Relaxed surfaces of TiCu (P4/nmm)

Miller indices refer to the conventional cell with roughly a = 3.1 Å, c = 5.9 Å. A slab's termination, or an adsorbate's site, needn't be the most stable one. Unless it was free, the lattice is the bulk crystal's, which may come from another functional.

A (001) slab with S added as an adsorbate (Cu16STi16), relaxed in RPBE with the first 20 atoms held:
33
Lattice="6.3071 0 0 0 6.3071 0 0 0 25.3388" pbc="T T F"
Cu 2.365 2.365 6.043
Cu 5.519 2.365 6.043
Cu 2.365 5.519 6.043
Cu 5.519 5.519 6.043
Ti 0.788 0.788 7.538
Ti 3.942 0.788 7.538
Ti 0.788 3.942 7.538
Ti 3.942 3.942 7.538
Ti 2.365 2.365 9.285
Ti 5.519 2.365 9.285
Ti 2.365 5.519 9.285
Ti 5.519 5.519 9.285
Cu 0.788 0.788 10.763
Cu 3.942 0.788 10.763
Cu 0.788 3.942 10.763
Cu 3.942 3.942 10.763
Cu 2.365 2.365 12.076
Cu 5.519 2.365 12.076
Cu 2.365 5.519 12.076
Cu 5.519 5.519 12.076
Ti 0.785 0.783 13.547
Ti 3.945 0.783 13.547
Ti 0.785 3.947 13.547
Ti 3.945 3.947 13.547
Ti 5.519 2.365 15.246
Ti 2.365 2.365 15.299
Ti 2.365 5.519 15.253
Ti 5.519 5.519 15.312
Cu 0.815 0.829 16.814
Cu 3.915 0.829 16.814
Cu 0.815 3.902 16.814
Cu 3.915 3.902 16.814
S 5.519 5.519 17.773

A (001) slab with S added as an adsorbate (Cu16STi16), relaxed in RPBE with the first 20 atoms held:
33
Lattice="6.3071 0 0 0 6.3071 0 0 0 25.3388" pbc="T T F"
Cu 2.365 2.365 6.043
Cu 5.519 2.365 6.043
Cu 2.365 5.519 6.043
Cu 5.519 5.519 6.043
Ti 0.788 0.788 7.538
Ti 3.942 0.788 7.538
Ti 0.788 3.942 7.538
Ti 3.942 3.942 7.538
Ti 2.365 2.365 9.285
Ti 5.519 2.365 9.285
Ti 2.365 5.519 9.285
Ti 5.519 5.519 9.285
Cu 0.788 0.788 10.763
Cu 3.942 0.788 10.763
Cu 0.788 3.942 10.763
Cu 3.942 3.942 10.763
Cu 2.365 2.365 12.076
Cu 5.519 2.365 12.076
Cu 2.365 5.519 12.076
Cu 5.519 5.519 12.076
Ti 0.788 0.729 13.547
Ti 0.788 4.002 13.547
Ti 3.942 0.729 13.564
Ti 3.942 4.001 13.564
Ti 2.344 2.365 15.159
Ti 5.54 2.365 15.159
Ti 2.309 5.519 15.47
Ti 5.575 5.519 15.47
Cu 3.942 1.049 16.785
Cu 0.788 1.177 16.828
Cu 0.788 3.553 16.828
Cu 3.942 3.682 16.785
S 0.788 5.519 17.71
